Relaxed surfaces of TaCOs (P4/nmm)

Miller indices refer to the conventional cell with roughly a = 3.1 Å, c = 7.8 Å. A slab's termination, or an adsorbate's site, needn't be the most stable one. Unless it was free, the lattice is the bulk crystal's, which may come from another functional.

A (110) slab (10 C, 10 Os and 10 Ta atoms), relaxed in r2SCAN with the first 6 atoms held:
30
Lattice="4.3344 0 0 0 7.8252 0 0 0 23.5688" pbc="T T F"
C 2.167 1.025 11.784
Ta 0 1.195 11.784
Os 2.167 3.086 11.784
Os 0 4.739 11.784
Ta 2.167 6.63 11.784
C 0 6.8 11.784
C 2.167 1.127 7.223
C 0 6.698 7.223
Ta 0 1.035 7.465
Ta 2.167 6.791 7.465
Os 2.167 3.1 7.744
Os 0 4.726 7.744
C 0 1.04 9.553
Ta 2.167 1.161 9.609
Ta 0 6.664 9.609
C 2.167 6.785 9.553
Os 0 3.096 9.729
Os 2.167 4.73 9.729
Os 0 3.096 13.84
Os 2.167 4.73 13.84
C 0 1.04 14.016
Ta 2.167 1.161 13.96
Ta 0 6.664 13.96
C 2.167 6.785 14.016
Os 2.167 3.1 15.825
Os 0 4.726 15.825
Ta 0 1.035 16.103
Ta 2.167 6.791 16.103
C 2.167 1.127 16.346
C 0 6.698 16.346

A (001) slab (4 C, 4 Os and 4 Ta atoms), relaxed in r2SCAN:
12
Lattice="3.0649 0 0 0 3.0649 0 0 0 28.5003" pbc="T T F"
C 2.299 2.299 7.378
Ta 0.766 0.766 7.699
Os 2.299 2.299 9.499
Os 0.766 0.766 11.17
Ta 2.299 2.299 13.051
C 0.766 0.766 13.227
C 2.299 2.299 15.274
Ta 0.766 0.766 15.45
Os 2.299 2.299 17.33
Os 0.766 0.766 19.002
Ta 2.299 2.299 20.801
C 0.766 0.766 21.123
